Relaxed structures from a DFT study of an O vacancy near the interface of Al2O3 on GaN(0001)

They can include metastable forms and reference structures, such as a clean host or a free molecule. Learned potentials proposed many of the starting structures, and made any amorphous part.

A periodic cell (Al52Ga75H4N75O78, charge +2), relaxed in r2SCAN:
284
Lattice="11.4785 0 0 -0.4415 11.47 0 -0.3313 -0.3754 23.6772" pbc="T T T"
N 3.463 0.927 0.005
N 8.785 2.455 0.124
N 2.548 4.029 0.096
N 11.015 4.807 0.093
N 6.995 8.533 0.056
N 6.566 0.186 0.221
N 0.362 1.725 0.205
N 4.743 6.297 0.155
N 1.709 7.107 0.233
N 3.901 9.41 0.197
N 0.846 10.205 0.17
N 9.176 10.913 0.273
Ga 9.633 6.058 0.642
Ga 5.191 1.513 0.716
Ga 2.182 2.228 0.742
Ga 7.395 3.744 0.667
Ga 6.572 6.722 0.698
Ga 10.514 3.052 0.791
Ga 4.332 4.491 0.76
Ga 1.258 5.278 0.814
Ga 3.501 7.608 0.841
Ga 0.385 8.412 0.832
Ga 8.749 9.081 0.779
Ga 5.678 9.847 0.828
Ga 8.322 0.739 0.873
Ga 2.608 10.699 0.851
Ga 10.958 11.411 0.872
N 7.424 3.756 2.643
N 9.632 6.062 2.626
N 5.211 1.462 2.679
N 2.131 2.224 2.695
N 10.521 3.004 2.724
N 4.328 4.509 2.708
N 1.249 5.294 2.74
N 6.555 6.797 2.658
N 0.362 8.359 2.74
N 8.75 9.094 2.711
N 5.676 9.864 2.742
N 8.302 0.707 2.781
N 3.455 7.59 2.76
N 2.574 10.654 2.771
N 10.958 11.411 2.78
Ga 5.667 3.243 3.341
Ga 7.877 5.53 3.319
Ga 4.789 6.292 3.35
Ga 6.527 0.198 3.386
Ga 3.456 0.975 3.392
Ga 0.368 1.735 3.395
Ga 8.747 2.504 3.377
Ga 2.566 4.004 3.377
Ga 10.948 4.795 3.361
Ga 1.688 7.07 3.4
Ga 10.067 7.818 3.367
Ga 6.99 8.571 3.371
Ga 3.899 9.372 3.406
Ga 0.808 10.14 3.422
Ga 9.183 10.884 3.401
N 6.525 0.188 5.322
N 3.436 0.955 5.331
N 0.354 1.712 5.335
N 8.745 2.48 5.323
N 5.657 3.236 5.29
N 2.549 4.001 5.324
N 10.944 4.773 5.313
N 7.865 5.531 5.272
N 4.774 6.303 5.296
N 1.671 7.062 5.334
N 10.068 7.82 5.309
N 6.98 8.597 5.313
N 3.884 9.369 5.338
N 9.184 10.883 5.339
N 0.793 10.118 5.352
Ga 4.328 4.513 5.932
Ga 6.545 6.806 5.94
Ga 11.391 -0.074 5.997
Ga 8.292 0.69 5.975
Ga 5.202 1.461 5.971
Ga 2.112 2.219 5.996
Ga 10.511 2.987 5.98
Ga 7.416 3.756 5.952
Ga 1.226 5.278 5.985
Ga 9.616 6.039 5.962
Ga 3.442 7.576 5.957
Ga 0.347 8.332 5.992
Ga 8.75 9.095 5.977
Ga 5.652 9.876 5.978
Ga 2.556 10.64 5.994
N -0.083 -0.093 7.946
N 8.283 0.673 7.927
N 5.179 1.454 7.912
N 2.097 2.205 7.947
N 10.512 2.964 7.935
N 7.409 3.748 7.899
N 4.317 4.516 7.871
N 9.604 6.028 7.908
N 6.542 6.819 7.881
N 3.422 7.577 7.897
N 0.341 8.316 7.939
N 8.76 9.091 7.92
N 5.633 9.887 7.924
N 2.535 10.631 7.937
N 1.213 5.268 7.951
Ga 8.732 2.46 8.543
Ga 5.633 3.237 8.521
Ga 2.57 3.99 8.54
Ga 4.767 6.309 8.486
Ga 6.976 8.615 8.527
Ga 6.504 0.208 8.596
Ga 3.425 0.935 8.595
Ga 0.339 1.674 8.619
Ga 10.902 4.758 8.58
Ga 7.84 5.534 8.559
Ga 1.674 7.062 8.581
Ga 10.061 7.792 8.59
Ga 3.861 9.358 8.559
Ga 0.786 10.088 8.613
Ga 9.186 10.88 8.583
N 4.768 6.329 10.402
N 8.727 2.455 10.481
N 5.617 3.245 10.454
N 2.592 3.982 10.497
N 7.804 5.528 10.521
N 10.057 7.753 10.544
N 6.976 8.655 10.458
N 3.839 9.358 10.503
N 9.196 10.88 10.528
N 6.457 0.254 10.566
N 3.388 0.923 10.555
N 0.325 1.632 10.608
N 10.869 4.748 10.557
N 1.683 7.031 10.565
N 0.79 10.021 10.574
Ga 1.217 5.218 11.006
Ga 10.467 2.93 11.128
Ga 7.381 3.717 11.055
Ga 4.367 4.571 11.064
Ga 6.493 6.855 11.075
Ga 3.474 7.566 11.126
Ga 8.755 9.102 11.099
Ga 5.619 9.904 11.084
Ga 8.273 0.672 11.186
Ga 5.097 1.542 11.229
Ga 2.098 2.217 11.168
Ga 2.526 10.604 11.208
Ga 9.523 6.018 11.278
Ga 0.326 8.241 11.251
Ga -0.528 11.269 11.284
H 8.362 0.648 12.722
O 1.133 5.023 12.847
O 6.55 7.336 12.847
O 7.301 3.334 12.887
O 4.816 4.827 12.877
O 3.81 7.408 12.939
O 9.029 8.941 12.932
O 5.307 9.897 12.901
O 4.626 2.077 13.022
O 1.813 2.431 13.004
O 10.402 3.003 13.07
O 9.018 6.112 13.14
O -0.266 10.685 13.076
O 2.553 10.83 13.103
O 0.192 7.862 13.175
Al 5.613 3.396 13.735
Al 8.104 7.638 13.672
Al 0.537 3.555 13.77
Al 5.242 8.27 13.819
Al 8.748 2.873 13.853
Al 0.811 6.377 13.922
Al 3.948 5.947 14.006
Al 10.531 9.198 14.043
Al 4.149 10.771 13.952
Al 1.108 11.174 14.274
Al 2.959 2.421 14.384
O 8.62 1.334 14.777
O -0.308 5.262 14.835
Al 9.313 5.715 14.922
O 2.328 6.225 14.858
O 6.919 8.557 14.881
O 5.489 0.425 14.97
O 4.057 3.829 14.952
O 4.197 9.333 15.001
O 0.359 0.823 15.082
O 5.026 6.798 15.11
O 9.577 7.608 15.138
O 3.001 0.799 15.229
O 8.938 3.981 15.168
O 9.426 10.209 15.211
O 6.543 2.969 15.265
O 1.391 3.15 15.327
O 0.707 9.695 15.263
Al 10.107 0.465 15.353
Al 6.972 1.147 15.567
O 7.486 5.912 15.657
Al 7.944 9.579 15.925
Al 6.443 7.27 16.151
Al 7.44 4.194 16.281
Al 4.452 0.818 16.464
Al 0.645 1.933 16.548
O 7.232 11.043 16.515
Al -0.217 4.96 16.607
Al 2.306 6.453 16.607
Al 4.346 4.028 16.694
Al 4.002 9.094 16.684
O 10.345 1.264 16.888
O 9.678 5.737 16.908
O 2.478 8.194 16.917
Al 0.949 9.174 16.901
Al 9.537 7.525 17.07
O 7.909 8.265 17.147
O 6.102 1.352 17.204
O 3.85 2.411 17.214
O 0.693 6.282 17.209
O -0.109 3.42 17.436
O 5.919 4.56 17.393
O 5.275 8.03 17.418
O 10.765 8.801 17.447
O 3.252 5.244 17.462
O 3.904 10.714 17.455
O 8.458 3.736 17.778
Al 7.145 0.294 18.034
Al 9.586 2.401 17.97
O 1.54 1.416 18.084
O 1.454 9.855 18.57
O 8.464 1.135 18.747
Al 9.039 5.235 18.698
Al 3.327 2.339 18.888
O 9.576 7.003 18.961
Al 5.013 7.671 19.13
Al 10.396 9.399 19.07
Al 1.572 0.065 19.229
Al 5.862 4.636 19.196
O 5.94 10.662 19.214
Al 0.336 3.359 19.332
O 2.145 3.666 19.298
O 8.767 10.064 19.33
Al 4.095 10.649 19.331
O 10.725 4.818 19.374
Al 2.913 5.316 19.374
O -0.576 11.069 19.364
O 10.549 2.143 19.483
O 4.632 6.006 19.482
O 1.723 6.668 19.523
O 3.69 8.83 19.496
Al 9.854 0.491 19.644
O 3.434 0.634 19.575
Al -0.179 6.515 19.558
O 4.829 3.239 19.675
Al 1.846 8.453 19.706
O 7.529 5.105 19.814
Al 7.204 9.557 19.763
O 6.501 7.987 20.066
O -0.078 8.292 20.067
O 1.603 0.016 21.196
O 0.581 3.51 21.285
O 2.978 5.145 21.311
O 4 10.687 21.345
O 9.294 0.62 21.377
O 6.929 2.667 21.416
O 10.908 6.212 21.421
O 1.873 8.889 21.483
O 3.459 2.342 21.595
Al 5.183 3.04 21.585
O 9.151 3.756 21.556
Al 7.481 4.521 21.584
O 5.677 4.825 21.552
O 7.341 9.726 21.561
Al 3.241 0.564 21.72
O 4.661 7.725 21.738
O 10.275 9.57 21.755
Al 8.511 2.125 21.937
Al 2.232 3.643 21.895
Al 10.715 4.481 21.886
Al 10.375 7.777 21.899
Al 6.375 8.27 21.904
Al 4.39 5.944 21.974
Al 3.542 9.105 22.027
Al 0.565 10.036 22.002
Al 8.807 10.511 22.146
H 6.245 -0.217 22.878
H 0.028 1.347 22.86
H 1.402 6.708 22.89
N 7.577 5.138 23.538
N 5.293 2.88 23.653
N 9.785 7.524 23.667

A periodic cell (Al52Ga75H4N75O78, charge +2), relaxed in r2SCAN:
284
Lattice="11.4785 0 0 -0.4415 11.47 0 -0.3313 -0.3754 23.6772" pbc="T T T"
N 3.434 0.913 0.003
N 7.965 5.446 0.013
N 8.803 2.44 0.131
N 2.558 4.02 0.1
N 11.042 4.809 0.141
N 10.079 7.851 0.14
N 6.979 8.495 0.075
N 0.819 10.164 0.127
N 6.566 0.177 0.206
N 0.361 1.709 0.206
N 4.758 6.289 0.164
N 1.713 7.101 0.246
N 3.894 9.422 0.213
N 9.176 10.879 0.253
Ga 5.175 1.487 0.698
Ga 2.175 2.221 0.748
Ga 7.414 3.715 0.697
Ga 6.602 6.698 0.725
Ga 10.528 3.038 0.806
Ga 4.329 4.5 0.765
Ga 1.286 5.273 0.842
Ga 9.645 6.005 0.767
Ga 3.514 7.609 0.837
Ga 8.689 9.067 0.817
Ga 5.699 9.809 0.805
Ga 2.579 10.681 0.843
Ga 8.332 0.718 0.856
Ga 0.393 8.397 0.872
Ga 10.951 11.384 0.852
N 5.207 1.452 2.661
N 2.129 2.218 2.698
N 10.525 2.993 2.737
N 7.42 3.728 2.669
N 4.333 4.497 2.711
N 9.644 6.039 2.713
N 6.559 6.779 2.695
N 8.744 9.086 2.744
N 5.677 9.854 2.735
N 8.306 0.693 2.769
N 1.261 5.285 2.762
N 3.459 7.581 2.76
N 0.366 8.348 2.769
N 2.561 10.644 2.765
N 10.957 11.396 2.768
Ga 5.664 3.226 3.348
Ga 7.871 5.507 3.349
Ga 6.528 0.183 3.371
Ga 3.454 0.962 3.383
Ga 0.369 1.717 3.395
Ga 8.749 2.484 3.384
Ga 2.575 3.992 3.387
Ga 10.965 4.774 3.397
Ga 4.793 6.283 3.358
Ga 1.699 7.062 3.416
Ga 10.066 7.813 3.394
Ga 6.981 8.56 3.386
Ga 3.901 9.368 3.394
Ga 0.805 10.134 3.432
Ga 9.182 10.875 3.405
N 6.525 0.183 5.312
N 3.438 0.947 5.324
N 0.356 1.701 5.335
N 8.748 2.47 5.329
N 5.655 3.227 5.295
N 2.553 3.991 5.331
N 10.952 4.759 5.339
N 7.864 5.518 5.297
N 4.771 6.294 5.304
N 1.674 7.054 5.346
N 10.069 7.814 5.331
N 6.977 8.59 5.326
N 3.883 9.363 5.331
N 9.185 10.879 5.342
N 0.792 10.112 5.358
Ga 4.33 4.505 5.938
Ga 6.543 6.798 5.946
Ga 11.391 -0.081 6
Ga 8.291 0.681 5.974
Ga 5.202 1.452 5.967
Ga 2.114 2.21 5.994
Ga 10.514 2.973 5.988
Ga 7.416 3.742 5.959
Ga 1.234 5.27 5.996
Ga 9.618 6.03 5.971
Ga 3.445 7.572 5.959
Ga 0.35 8.326 5.998
Ga 8.748 9.091 5.98
Ga 5.649 9.873 5.972
Ga 2.557 10.634 5.988
N -0.082 -0.097 7.946
N 8.282 0.67 7.925
N 5.179 1.452 7.908
N 2.098 2.201 7.946
N 10.513 2.958 7.942
N 7.409 3.74 7.906
N 4.318 4.511 7.876
N 9.607 6.023 7.914
N 6.541 6.815 7.886
N 3.424 7.575 7.899
N 0.345 8.313 7.941
N 8.761 9.089 7.922
N 5.632 9.887 7.918
N 2.536 10.63 7.931
N 1.217 5.264 7.958
Ga 8.733 2.454 8.545
Ga 5.632 3.233 8.523
Ga 2.571 3.986 8.542
Ga 4.767 6.305 8.487
Ga 6.974 8.615 8.519
Ga 6.503 0.206 8.589
Ga 3.427 0.931 8.589
Ga 0.341 1.669 8.617
Ga 10.905 4.754 8.581
Ga 7.841 5.53 8.555
Ga 1.677 7.059 8.581
Ga 10.063 7.79 8.586
Ga 3.862 9.358 8.552
Ga 0.788 10.085 8.607
Ga 9.186 10.879 8.577
N 4.766 6.327 10.403
N 6.975 8.66 10.448
N 3.39 0.924 10.547
N 8.728 2.453 10.484
N 5.615 3.248 10.457
N 2.591 3.981 10.498
N 7.806 5.53 10.514
N 10.06 7.755 10.536
N 3.84 9.361 10.493
N 9.196 10.883 10.52
N 6.455 0.258 10.555
N 0.326 1.631 10.605
N 10.873 4.748 10.557
N 1.684 7.03 10.562
N 0.793 10.021 10.566
Ga 7.383 3.721 11.046
Ga 1.219 5.22 11.007
Ga 10.469 2.931 11.123
Ga 4.364 4.572 11.067
Ga 6.495 6.859 11.06
Ga 3.473 7.572 11.113
Ga 8.756 9.105 11.082
Ga 5.619 9.908 11.072
Ga 8.27 0.669 11.183
Ga 5.099 1.542 11.22
Ga 2.099 2.214 11.156
Ga 0.328 8.243 11.243
Ga 2.526 10.606 11.197
Ga 9.526 6.022 11.265
Ga -0.529 11.268 11.271
H 8.34 0.625 12.716
O 6.543 7.345 12.829
O 7.305 3.356 12.879
O 4.788 4.827 12.889
O 1.141 5.029 12.853
O 3.797 7.435 12.929
O 9.033 8.944 12.911
O 5.299 9.918 12.886
O 4.624 2.084 13.02
O 1.825 2.425 12.995
O 10.414 3.017 13.065
O 9.019 6.121 13.122
O -0.269 10.685 13.059
O 2.55 10.848 13.088
O 0.204 7.863 13.162
Al 8.098 7.649 13.647
Al 5.619 3.406 13.74
Al 8.755 2.901 13.845
Al 0.558 3.549 13.754
Al 5.241 8.296 13.804
Al 0.832 6.391 13.924
Al 4.147 10.798 13.943
Al 3.948 5.987 13.99
Al 10.531 9.195 14.03
Al 3.006 2.398 14.342
Al 1.103 11.167 14.25
O 8.63 1.348 14.736
O 6.92 8.587 14.844
O 5.531 0.439 14.945
O -0.292 5.314 14.86
Al 9.335 5.742 14.894
O 2.344 6.219 14.874
O 4.089 3.77 14.972
O 4.187 9.357 14.983
O 0.355 0.818 15.061
O 5.046 6.811 15.078
O 9.6 7.627 15.099
O 3.041 0.799 15.214
O 6.592 2.988 15.247
O 8.98 4.007 15.159
O 0.71 9.693 15.232
O 9.415 10.222 15.179
Al 10.098 0.472 15.323
O 1.38 3.152 15.319
Al 7.006 1.168 15.554
O 7.51 5.932 15.626
Al 7.934 9.606 15.901
Al 6.46 7.295 16.117
Al 7.483 4.215 16.263
Al 4.506 0.824 16.436
Al 0.578 1.961 16.488
O 7.256 11.073 16.519
Al -0.212 4.995 16.627
Al 2.322 6.449 16.631
Al 4.376 4.019 16.701
Al 3.99 9.118 16.668
O 10.315 1.331 16.837
O 9.691 5.795 16.925
O 2.473 8.197 16.896
Al 0.941 9.202 16.885
Al 9.554 7.582 17.006
O 7.916 8.269 17.088
O 6.135 1.386 17.18
O 3.882 2.404 17.243
O 0.714 6.293 17.27
O 5.274 8.052 17.347
O 5.956 4.559 17.364
O 10.739 8.872 17.384
O 3.945 10.751 17.426
O -0.095 3.451 17.464
O 3.274 5.218 17.463
O 8.501 3.785 17.764
Al 7.156 0.322 18.039
O 1.468 1.338 17.993
Al 9.598 2.435 17.985
O 1.517 9.897 18.488
Al 2.934 2.169 18.649
O 8.472 1.185 18.747
Al 9.079 5.323 18.681
O 9.632 7.145 18.959
Al 5.993 4.738 19.142
Al 5.015 7.711 19.058
Al 10.284 9.287 19.064
Al 1.489 -0.016 19.212
O 2.143 3.63 19.285
O 8.687 10.091 19.34
Al 4.061 10.692 19.304
O 5.915 10.765 19.264
O -0.642 11 19.331
Al 0.298 3.449 19.383
O 10.737 4.912 19.376
Al 3.028 5.269 19.393
O 4.702 6.04 19.433
O 3.706 8.877 19.401
O 3.324 0.642 19.524
O 10.585 2.145 19.503
Al -0.098 6.592 19.548
Al 9.828 0.476 19.648
O 1.826 6.624 19.576
Al 1.909 8.456 19.655
O 7.63 5.144 19.786
Al 7.127 9.605 19.839
O 6.49 8.014 19.929
O 0.081 8.355 19.909
O 5.048 3.526 19.967
O 1.524 -0.036 21.179
O 0.633 3.637 21.29
O 3.205 5.07 21.325
O 3.952 10.753 21.312
O 9.209 0.612 21.379
O 10.899 6.291 21.441
O 1.921 8.889 21.453
O 3.449 2.288 21.589
Al 5.179 2.891 21.621
O 6.958 2.927 21.55
O 9.21 3.834 21.581
O 7.354 9.533 21.608
Al 3.149 0.541 21.72
Al 7.572 4.726 21.651
O 6.271 6.009 21.728
O 4.599 7.834 21.691
O 10.223 9.44 21.701
Al 6.419 7.901 21.826
Al 2.3 3.653 21.906
Al 0.537 9.921 21.931
Al 8.533 2.208 21.954
Al 10.758 4.553 21.951
Al 4.499 6.074 21.983
Al 3.555 9.176 22.047
Al 10.217 7.712 22.091
Al 8.759 10.454 22.122
H 6.251 -0.256 22.864
H 0.029 1.322 22.861
H 1.399 6.73 22.902
N 5.287 2.889 23.628

A periodic cell (Al52Ga75H4N75O78, charge +1, net moment 1 μB), relaxed in r2SCAN:
284
Lattice="11.4785 0 0 -0.4415 11.47 0 -0.3313 -0.3754 23.6772" pbc="T T T"
N 0.8 10.116 0.042
N 8.712 2.496 0.11
N 2.514 4.025 0.062
N 10.895 4.813 0.094
N 6.53 0.2 0.234
N 0.317 1.718 0.186
N 4.781 6.266 0.179
N 1.689 7.077 0.249
N 6.95 8.6 0.221
N 3.903 9.377 0.186
N 10.08 7.887 0.347
N 9.152 10.913 0.285
Ga 5.137 1.487 0.684
Ga 2.146 2.213 0.696
Ga 2.545 10.645 0.745
Ga 10.46 3.032 0.773
Ga 7.293 3.626 0.772
Ga 4.292 4.481 0.764
Ga 1.212 5.26 0.78
Ga 3.479 7.592 0.818
Ga 10.965 11.359 0.797
Ga 8.294 0.731 0.858
Ga 9.674 6.097 0.858
Ga 6.482 6.87 0.866
Ga 0.377 8.402 0.857
Ga 8.689 9.117 0.913
Ga 5.646 9.872 0.852
N 5.179 1.461 2.669
N 2.105 2.218 2.666
N 10.492 2.991 2.718
N 7.387 3.745 2.705
N 4.294 4.507 2.72
N 1.212 5.279 2.725
N 2.539 10.638 2.709
N 10.95 11.392 2.74
N 8.281 0.712 2.78
N 9.604 6.036 2.774
N 6.522 6.808 2.781
N 3.436 7.575 2.753
N 0.361 8.35 2.787
N 8.721 9.115 2.831
N 5.637 9.88 2.783
Ga 3.422 0.95 3.349
Ga 6.5 0.207 3.388
Ga 0.351 1.711 3.362
Ga 8.735 2.489 3.397
Ga 5.609 3.228 3.362
Ga 2.531 3.99 3.363
Ga 10.944 4.755 3.403
Ga 7.836 5.519 3.39
Ga 4.738 6.282 3.388
Ga 1.67 7.055 3.402
Ga 10.063 7.842 3.416
Ga 6.955 8.611 3.438
Ga 3.86 9.373 3.387
Ga 0.796 10.136 3.414
Ga 9.18 10.908 3.415
N 6.514 0.195 5.328
N 3.419 0.946 5.303
N 0.341 1.704 5.315
N 8.735 2.481 5.337
N 5.637 3.235 5.304
N 2.532 3.994 5.317
N 10.937 4.759 5.344
N 7.845 5.526 5.324
N 4.753 6.299 5.325
N 1.661 7.048 5.343
N 3.86 9.365 5.331
N 10.059 7.818 5.353
N 6.962 8.601 5.366
N 0.779 10.118 5.351
N 9.18 10.895 5.355
Ga 4.305 4.508 5.94
Ga 11.387 -0.073 6.002
Ga 8.283 0.689 5.981
Ga 5.179 1.454 5.962
Ga 2.098 2.209 5.978
Ga 10.507 2.971 5.991
Ga 7.4 3.746 5.97
Ga 1.221 5.27 5.998
Ga 9.608 6.034 5.982
Ga 6.525 6.807 5.968
Ga 3.425 7.578 5.966
Ga 0.345 8.331 5.998
Ga 8.743 9.106 5.993
Ga 5.626 9.882 5.976
Ga 2.539 10.639 5.984
N 8.288 0.673 7.925
N 5.171 1.454 7.9
N 2.092 2.203 7.932
N 10.515 2.957 7.941
N 7.409 3.743 7.91
N 4.31 4.515 7.875
N 9.604 6.025 7.923
N 6.538 6.819 7.903
N 3.423 7.578 7.906
N 0.345 8.316 7.944
N 8.762 9.097 7.934
N 5.628 9.889 7.916
N 2.528 10.631 7.925
N -0.08 -0.093 7.95
N 1.213 5.264 7.96
Ga 8.735 2.456 8.548
Ga 5.628 3.235 8.514
Ga 2.568 3.98 8.543
Ga 4.765 6.305 8.496
Ga 6.974 8.623 8.528
Ga 3.86 9.368 8.547
Ga 6.507 0.209 8.57
Ga 3.418 0.932 8.584
Ga 0.344 1.67 8.629
Ga 10.902 4.752 8.585
Ga 7.839 5.533 8.567
Ga 1.675 7.06 8.582
Ga 10.063 7.793 8.593
Ga 0.785 10.087 8.618
Ga 9.191 10.885 8.592
N 5.626 3.248 10.437
N 4.779 6.322 10.413
N 6.483 0.255 10.515
N 3.394 0.919 10.532
N 8.741 2.454 10.479
N 2.601 3.973 10.496
N 7.811 5.534 10.523
N 10.067 7.755 10.54
N 6.986 8.669 10.456
N 3.853 9.376 10.481
N 9.213 10.89 10.535
N 0.339 1.631 10.614
N 10.877 4.745 10.555
N 1.699 7.029 10.559
N 0.795 10.018 10.578
Ga 7.391 3.718 11.044
Ga 1.228 5.215 10.998
Ga 10.478 2.927 11.138
Ga 4.375 4.558 11.066
Ga 6.508 6.87 11.075
Ga 3.489 7.59 11.089
Ga 8.771 9.112 11.098
Ga 5.629 9.926 11.07
Ga 8.278 0.675 11.184
Ga 5.132 1.518 11.173
Ga 2.116 2.207 11.177
Ga 2.534 10.606 11.204
Ga 9.536 6.021 11.27
Ga 0.338 8.235 11.251
Ga -0.512 11.27 11.306
H 8.32 0.634 12.719
O 1.133 5.016 12.826
O 6.584 7.384 12.839
O 7.315 3.337 12.858
O 4.802 4.783 12.902
O 3.892 7.515 12.888
O 9.078 8.963 12.925
O 5.332 10.007 12.882
O 4.737 1.937 12.954
O 1.828 2.422 13.01
O 10.412 2.987 13.073
O 9.04 6.134 13.125
O -0.248 10.704 13.103
O 2.553 10.81 13.081
O 0.233 7.841 13.151
Al 5.611 3.297 13.726
Al 8.144 7.67 13.658
Al 0.537 3.573 13.774
Al 5.301 8.397 13.807
Al 8.739 2.876 13.862
Al 4.057 6.069 13.902
Al 0.868 6.373 13.92
Al 4.152 10.904 13.949
Al 10.577 9.186 14.071
Al 1.143 11.101 14.308
Al 2.892 2.348 14.44
O 2.456 6.187 14.746
O 8.684 1.32 14.763
O -0.258 5.222 14.809
O 4.118 3.578 14.947
Al 9.37 5.729 14.889
O 6.974 8.623 14.852
O 5.566 0.46 15.006
O 4.258 9.425 14.978
O 8.973 4.021 15.134
O 5.089 6.858 15.07
O 9.665 7.622 15.09
O 3.094 0.702 15.181
O 0.464 0.751 15.211
O 6.662 2.948 15.196
O 0.725 9.58 15.226
O 9.461 10.245 15.226
O 1.404 3.116 15.325
Al 10.184 0.5 15.374
Al 7.049 1.161 15.589
O 7.551 5.948 15.658
Al 7.974 9.64 15.935
Al 6.515 7.321 16.124
Al 7.461 4.21 16.221
Al 4.526 0.831 16.487
Al 2.461 6.513 16.483
Al 0.666 2.001 16.628
Al -0.087 5.101 16.602
O 7.262 11.082 16.565
Al 4.28 3.945 16.659
Al 4.102 9.168 16.668
O 10.362 1.494 16.824
O 0.763 6.59 16.828
O 9.78 5.819 16.922
O 2.636 8.218 16.864
Al 0.984 9.029 16.879
Al 9.635 7.614 16.995
O 7.987 8.272 17.077
O 6.16 1.437 17.21
O 3.802 2.351 17.247
O 5.874 4.504 17.246
O 3.191 5.192 17.404
O 5.353 8.059 17.36
O 10.765 8.909 17.432
O 0.101 3.618 17.511
O 3.999 10.757 17.475
O 8.514 3.801 17.706
Al 9.516 2.421 18.018
Al 7.13 0.335 18.081
O 1.534 1.415 18.146
O 1.556 9.836 18.47
Al 9.088 5.357 18.587
O 8.484 1.156 18.759
Al 3.238 2.29 18.917
Al 5.82 4.613 19.02
O 9.695 7.191 18.972
Al 5.09 7.674 19.072
Al 10.274 9.318 19.103
Al 1.536 -0.039 19.204
O 5.913 10.762 19.271
O -0.634 11.037 19.29
Al 0.298 3.473 19.379
O 2.133 3.671 19.403
Al 2.917 5.318 19.376
O 4.648 5.995 19.389
O 8.687 10.111 19.412
Al 4.096 10.643 19.373
O 10.541 2.206 19.482
O 10.653 4.941 19.495
O 7.467 5.211 19.476
O 1.649 6.628 19.452
O 3.753 8.797 19.453
O 3.395 0.597 19.61
O 4.797 3.27 19.624
Al 9.856 0.498 19.696
Al 1.936 8.437 19.653
Al -0.221 6.672 19.835
Al 7.113 9.652 19.902
O 6.525 8.048 19.952
O 0.099 8.508 20.075
O 1.574 -0.29 21.137
Al 7.591 5.122 21.248
O 6.685 2.011 21.334
O 0.506 3.625 21.322
O 3.081 5.138 21.309
O 3.974 10.618 21.336
O 9.306 0.628 21.428
Al 5.225 2.928 21.486
O 8.877 3.849 21.547
O 2.029 8.636 21.477
O 3.418 2.291 21.563
O 5.858 4.715 21.571
O 10.824 6.335 21.58
Al 3.162 0.457 21.666
O 7.233 9.718 21.673
Al 2.227 3.649 21.832
O 4.836 7.626 21.763
O 10.027 9.235 21.78
Al 0.46 9.577 21.767
Al 8.296 2.115 21.887
Al 10.554 4.542 21.857
Al 6.657 7.998 21.94
Al 4.531 5.876 21.982
N 7.968 6.707 21.963
Al 3.666 8.99 21.999
Al 8.761 10.453 22.138
Al 9.593 7.475 22.184
H -0.036 1.32 22.842
H 6.229 -0.218 22.89
H 1.342 6.744 22.906
N 3.084 0.531 23.65
N 5.253 2.889 23.668
